Relaxed structures: P63/mmc BN(0001) on Fm-3m MgS(100)

15 cells of BN(0001) on 6 of MgS(100), with [11-20] along [011]; the film is strained by +1.4% and −2.4% in the plane and +0.2% along its normal. The learned potential PET-MAD placed the film on the substrate, for up to three pairs of terminations. DFT then relaxed up to 6 Å on each side of the interface, with the rest of the substrate held and the rest of the film rigid, and the same atoms of each slab alone.

The interface (90 B, 42 Mg, 90 N and 42 S atoms), relaxed in r2SCAN+rVV10:
264
Lattice="-7.3259 0 0 -3.6629 -10.9889 0 0 0 50.4" pbc="T T F"
S -9.159 -9.161 7.333
S -5.496 -9.161 7.333
S -5.496 -5.498 7.333
S -1.833 -5.498 7.333
S -5.496 -1.835 7.333
S -1.833 -1.835 7.333
Mg -7.329 -7.327 7.517
Mg -3.666 -7.327 7.517
Mg -7.329 -3.664 7.517
Mg -3.666 -3.664 7.517
Mg -3.666 -0.001 7.517
Mg -0.003 -0.001 7.517
Mg -9.158 -9.158 9.945
Mg -5.495 -9.158 9.945
Mg -5.495 -5.495 9.945
Mg -1.832 -5.495 9.945
Mg -5.495 -1.832 9.945
Mg -1.832 -1.832 9.945
S -7.327 -7.329 10.025
S -3.664 -7.329 10.025
S -7.327 -3.666 10.025
S -3.664 -3.666 10.025
S -3.664 -0.003 10.025
S -0.001 -0.003 10.025
S -9.157 -9.157 12.589
S -5.494 -9.157 12.589
Mg -7.326 -7.326 12.589
Mg -3.663 -7.326 12.589
S -5.494 -5.494 12.589
S -1.832 -5.494 12.589
Mg -7.326 -3.663 12.589
Mg -3.663 -3.663 12.589
S -5.494 -1.831 12.589
S -1.831 -1.831 12.589
Mg -3.663 0 12.589
Mg 0 0 12.589
Mg -9.157 -9.157 15.179
Mg -5.494 -9.157 15.179
S -7.326 -7.326 15.179
S -3.663 -7.326 15.179
Mg -5.494 -5.494 15.179
Mg -1.832 -5.494 15.179
S -7.326 -3.663 15.179
S -3.663 -3.663 15.179
Mg -5.494 -1.831 15.179
Mg -1.831 -1.831 15.179
S -3.663 0 15.179
S 0 0 15.179
S -9.157 -9.157 17.769
S -5.494 -9.157 17.769
Mg -7.326 -7.326 17.769
Mg -3.663 -7.326 17.769
S -5.494 -5.494 17.769
S -1.832 -5.494 17.769
Mg -7.326 -3.663 17.769
Mg -3.663 -3.663 17.769
S -5.494 -1.831 17.769
S -1.831 -1.831 17.769
Mg -3.663 0 17.769
Mg 0 0 17.769
Mg -9.157 -9.159 20.415
Mg -5.494 -9.158 20.414
S -7.325 -7.326 20.353
S -3.663 -7.326 20.353
Mg -5.494 -5.493 20.415
Mg -1.831 -5.494 20.414
S -7.326 -3.662 20.358
S -3.662 -3.662 20.355
Mg -5.495 -1.831 20.418
Mg -1.831 -1.831 20.417
S -3.662 -0.001 20.355
S 0 -0.001 20.358
Mg -7.325 -10.988 22.867
Mg -3.663 -10.986 22.875
Mg -7.325 -7.328 22.861
Mg -3.662 -7.324 22.862
Mg -7.326 -3.666 22.875
Mg -3.661 -3.664 22.867
S -9.157 -9.159 23.041
S -5.494 -9.154 23.041
S -9.157 -5.498 23.04
S -5.494 -5.493 23.041
S -5.492 -1.831 23.047
S -1.832 -1.832 23.048
N -8.845 -10.642 26.515
N -6.404 -10.641 26.491
N -3.96 -10.641 26.464
B -10.064 -9.895 26.498
B -7.625 -9.896 26.506
B -5.183 -9.895 26.491
N -10.067 -8.442 26.527
N -7.624 -8.442 26.509
N -5.182 -8.443 26.543
B -8.846 -7.698 26.525
B -6.401 -7.699 26.528
B -3.962 -7.7 26.532
N -8.845 -6.245 26.535
N -6.404 -6.246 26.517
N -3.961 -6.245 26.499
B -7.625 -5.503 26.504
B -5.183 -5.501 26.499
B -2.739 -5.502 26.502
N -7.624 -4.046 26.469
N -5.182 -4.046 26.519
N -2.741 -4.046 26.497
B -6.401 -3.301 26.513
B -3.962 -3.302 26.521
B -1.52 -3.301 26.506
N -6.403 -1.85 26.537
N -3.961 -1.849 26.523
B -7.624 -1.109 26.519
B -5.183 -1.107 26.518
B -2.738 -1.108 26.52
N -1.518 -1.85 26.552
B -8.873 -10.598 29.801
B -6.432 -10.598 29.802
B -3.99 -10.598 29.802
N -10.094 -9.854 29.8
N -7.652 -9.854 29.8
N -5.21 -9.854 29.801
B -10.094 -8.4 29.801
B -7.652 -8.4 29.801
B -5.21 -8.4 29.8
N -8.873 -7.656 29.801
N -6.431 -7.656 29.801
N -3.989 -7.657 29.801
B -8.873 -6.202 29.8
B -6.431 -6.202 29.801
B -3.989 -6.203 29.801
N -7.652 -5.458 29.8
N -5.21 -5.458 29.801
N -2.768 -5.459 29.801
B -7.651 -4.005 29.801
B -5.21 -4.004 29.8
B -2.768 -4.005 29.801
N -6.431 -3.261 29.8
N -3.989 -3.261 29.8
N -1.547 -3.261 29.8
B -6.431 -1.807 29.8
B -3.989 -1.807 29.801
B -1.547 -1.807 29.799
N -7.652 -1.063 29.8
N -5.21 -1.063 29.802
N -2.768 -1.063 29.801
N -8.872 -10.639 33.095
N -6.43 -10.639 33.095
N -3.988 -10.639 33.095
B -10.093 -9.895 33.096
B -7.651 -9.895 33.096
B -5.209 -9.895 33.096
N -10.093 -8.441 33.095
N -7.651 -8.441 33.095
N -5.209 -8.441 33.095
B -8.872 -7.697 33.096
B -6.43 -7.697 33.096
B -3.988 -7.697 33.096
N -8.872 -6.244 33.095
N -6.43 -6.244 33.095
N -3.988 -6.244 33.095
B -7.651 -5.499 33.096
B -5.209 -5.499 33.096
B -2.767 -5.499 33.096
N -7.651 -4.046 33.095
N -5.209 -4.046 33.095
N -2.767 -4.046 33.095
B -6.43 -3.302 33.096
B -3.988 -3.302 33.096
B -1.547 -3.302 33.096
N -6.43 -1.848 33.095
N -3.988 -1.848 33.095
N -1.546 -1.848 33.095
B -7.651 -1.104 33.096
B -5.209 -1.104 33.096
B -2.767 -1.104 33.096
B -8.873 -10.636 36.335
B -6.431 -10.636 36.335
B -3.989 -10.636 36.335
N -10.094 -9.893 36.335
N -7.652 -9.893 36.335
N -5.21 -9.893 36.335
B -10.094 -8.439 36.335
B -7.652 -8.439 36.335
B -5.21 -8.439 36.335
N -8.873 -7.695 36.335
N -6.431 -7.695 36.335
N -3.989 -7.695 36.335
B -8.873 -6.241 36.335
B -6.431 -6.241 36.335
B -3.989 -6.241 36.335
N -7.652 -5.497 36.335
N -5.21 -5.497 36.335
N -2.768 -5.497 36.335
B -7.652 -4.043 36.335
B -5.21 -4.043 36.335
B -2.768 -4.043 36.335
N -6.431 -3.299 36.335
N -3.989 -3.299 36.335
N -1.547 -3.299 36.335
B -6.431 -1.845 36.335
B -3.989 -1.845 36.335
B -1.547 -1.845 36.335
N -7.652 -1.101 36.335
N -5.21 -1.101 36.335
N -2.768 -1.101 36.335
N -8.864 -10.656 39.677
N -6.423 -10.656 39.677
N -3.981 -10.656 39.677
B -10.085 -9.911 39.678
B -7.643 -9.911 39.678
B -5.201 -9.911 39.678
N -10.085 -8.458 39.677
N -7.644 -8.458 39.677
N -5.202 -8.458 39.677
B -8.864 -7.714 39.678
B -6.422 -7.714 39.678
B -3.98 -7.714 39.678
N -8.864 -6.26 39.677
N -6.423 -6.26 39.677
N -3.981 -6.26 39.677
B -7.643 -5.516 39.678
B -5.201 -5.516 39.678
B -2.759 -5.516 39.678
N -7.644 -4.062 39.677
N -5.202 -4.062 39.677
N -2.76 -4.062 39.677
B -6.422 -3.318 39.678
B -3.98 -3.318 39.678
B -1.538 -3.318 39.678
N -6.423 -1.865 39.677
N -3.981 -1.865 39.677
N -1.539 -1.865 39.677
B -7.643 -1.12 39.678
B -5.201 -1.12 39.678
B -2.759 -1.12 39.678
B -8.862 -10.614 42.992
B -6.42 -10.614 42.992
B -3.978 -10.614 42.992
N -10.083 -9.87 42.99
N -7.641 -9.87 42.99
N -5.199 -9.87 42.99
B -10.083 -8.416 42.992
B -7.641 -8.416 42.992
B -5.199 -8.416 42.992
N -8.862 -7.672 42.99
N -6.42 -7.672 42.99
N -3.978 -7.672 42.99
B -8.862 -6.218 42.992
B -6.42 -6.218 42.992
B -3.978 -6.218 42.992
N -7.641 -5.474 42.99
N -5.199 -5.474 42.99
N -2.757 -5.474 42.99
B -7.641 -4.02 42.992
B -5.199 -4.02 42.992
B -2.757 -4.02 42.992
N -6.42 -3.277 42.99
N -3.978 -3.277 42.99
N -1.536 -3.277 42.99
B -6.42 -1.823 42.992
B -3.978 -1.823 42.992
B -1.536 -1.823 42.992
N -7.641 -1.079 42.99
N -5.199 -1.079 42.99
N -2.757 -1.079 42.99

The strained slab of P63/mmc BN(0001) alone (90 B and 90 N atoms), relaxed in r2SCAN+rVV10:
180
Lattice="-7.3259 0 0 -3.6629 -10.9889 0 0 0 30.24" pbc="T T F"
N -8.867 -10.63 6.838
N -6.425 -10.63 6.838
N -3.984 -10.63 6.838
B -10.088 -9.887 6.838
B -7.646 -9.887 6.838
B -5.204 -9.887 6.838
N -10.088 -8.433 6.838
N -7.646 -8.432 6.838
N -5.205 -8.433 6.838
B -8.867 -7.689 6.838
B -6.425 -7.689 6.838
B -3.983 -7.689 6.838
N -8.867 -6.235 6.838
N -6.425 -6.235 6.838
N -3.983 -6.235 6.838
B -7.646 -5.491 6.838
B -5.204 -5.491 6.838
B -2.762 -5.492 6.838
N -7.646 -4.037 6.838
N -5.205 -4.037 6.838
N -2.763 -4.037 6.838
B -6.425 -3.293 6.838
B -3.983 -3.294 6.838
B -1.542 -3.294 6.838
N -6.425 -1.839 6.838
N -3.983 -1.839 6.838
N -1.541 -1.839 6.838
B -7.646 -1.096 6.838
B -5.204 -1.096 6.838
B -2.762 -1.096 6.838
B -8.882 -10.605 10.161
B -6.44 -10.605 10.161
B -3.998 -10.604 10.161
N -10.103 -9.861 10.161
N -7.661 -9.861 10.161
N -5.219 -9.861 10.161
B -10.101 -8.407 10.161
B -7.659 -8.407 10.161
B -5.218 -8.407 10.161
N -8.881 -7.663 10.161
N -6.439 -7.663 10.161
N -3.997 -7.663 10.161
B -8.882 -6.209 10.161
B -6.44 -6.209 10.161
B -3.998 -6.209 10.161
N -7.661 -5.465 10.161
N -5.219 -5.465 10.161
N -2.777 -5.465 10.161
B -7.66 -4.011 10.161
B -5.218 -4.011 10.161
B -2.776 -4.011 10.161
N -6.439 -3.268 10.161
N -3.997 -3.267 10.161
N -1.555 -3.267 10.161
B -6.439 -1.814 10.161
B -3.998 -1.813 10.161
B -1.555 -1.814 10.161
N -7.661 -1.069 10.161
N -5.219 -1.069 10.161
N -2.777 -1.07 10.161
N -8.877 -10.608 13.505
N -6.435 -10.608 13.505
N -3.994 -10.608 13.505
B -10.099 -9.864 13.506
B -7.657 -9.864 13.506
B -5.215 -9.864 13.506
N -10.098 -8.411 13.505
N -7.656 -8.411 13.505
N -5.215 -8.411 13.505
B -8.878 -7.667 13.506
B -6.436 -7.667 13.506
B -3.994 -7.667 13.506
N -8.877 -6.213 13.505
N -6.435 -6.213 13.505
N -3.994 -6.213 13.505
B -7.657 -5.469 13.506
B -5.215 -5.469 13.506
B -2.773 -5.469 13.506
N -7.656 -4.015 13.505
N -5.215 -4.015 13.505
N -2.772 -4.015 13.505
B -6.436 -3.271 13.506
B -3.994 -3.271 13.506
B -1.552 -3.271 13.506
N -6.435 -1.817 13.505
N -3.994 -1.817 13.505
N -1.552 -1.817 13.505
B -7.657 -1.073 13.506
B -5.215 -1.073 13.506
B -2.773 -1.073 13.506
B -8.878 -10.606 16.745
B -6.436 -10.606 16.745
B -3.994 -10.606 16.745
N -10.1 -9.862 16.745
N -7.658 -9.862 16.745
N -5.216 -9.862 16.745
B -10.099 -8.408 16.745
B -7.657 -8.408 16.745
B -5.215 -8.408 16.745
N -8.879 -7.664 16.745
N -6.437 -7.664 16.745
N -3.995 -7.664 16.745
B -8.878 -6.21 16.745
B -6.436 -6.21 16.745
B -3.994 -6.21 16.745
N -7.658 -5.466 16.745
N -5.216 -5.466 16.745
N -2.774 -5.466 16.745
B -7.657 -4.013 16.745
B -5.215 -4.013 16.745
B -2.773 -4.013 16.745
N -6.437 -3.269 16.745
N -3.995 -3.269 16.745
N -1.553 -3.269 16.745
B -6.436 -1.815 16.745
B -3.994 -1.815 16.745
B -1.552 -1.815 16.745
N -7.658 -1.071 16.745
N -5.216 -1.071 16.745
N -2.774 -1.071 16.745
N -8.87 -10.625 20.087
N -6.428 -10.625 20.087
N -3.986 -10.625 20.087
B -10.091 -9.881 20.088
B -7.649 -9.881 20.088
B -5.207 -9.881 20.088
N -10.091 -8.427 20.087
N -7.649 -8.427 20.087
N -5.207 -8.427 20.087
B -8.87 -7.683 20.088
B -6.428 -7.683 20.088
B -3.986 -7.683 20.088
N -8.87 -6.23 20.087
N -6.428 -6.23 20.087
N -3.986 -6.23 20.087
B -7.649 -5.485 20.088
B -5.207 -5.485 20.088
B -2.765 -5.485 20.088
N -7.649 -4.032 20.087
N -5.207 -4.032 20.087
N -2.765 -4.032 20.087
B -6.428 -3.288 20.088
B -3.986 -3.288 20.088
B -1.544 -3.288 20.088
N -6.428 -1.834 20.087
N -3.986 -1.834 20.087
N -1.544 -1.834 20.087
B -7.649 -1.09 20.088
B -5.207 -1.09 20.088
B -2.765 -1.09 20.088
B -8.867 -10.583 23.402
B -6.425 -10.583 23.402
B -3.983 -10.583 23.402
N -10.088 -9.839 23.4
N -7.646 -9.839 23.4
N -5.204 -9.839 23.4
B -10.088 -8.385 23.402
B -7.646 -8.385 23.402
B -5.204 -8.385 23.402
N -8.867 -7.642 23.4
N -6.425 -7.642 23.4
N -3.983 -7.642 23.4
B -8.867 -6.187 23.402
B -6.425 -6.187 23.402
B -3.983 -6.187 23.402
N -7.646 -5.444 23.4
N -5.204 -5.444 23.4
N -2.763 -5.444 23.4
B -7.646 -3.99 23.402
B -5.204 -3.99 23.402
B -2.762 -3.99 23.402
N -6.425 -3.246 23.4
N -3.984 -3.246 23.4
N -1.542 -3.246 23.4
B -6.425 -1.792 23.402
B -3.983 -1.792 23.402
B -1.541 -1.792 23.402
N -7.646 -1.048 23.4
N -5.204 -1.048 23.4
N -2.763 -1.048 23.4
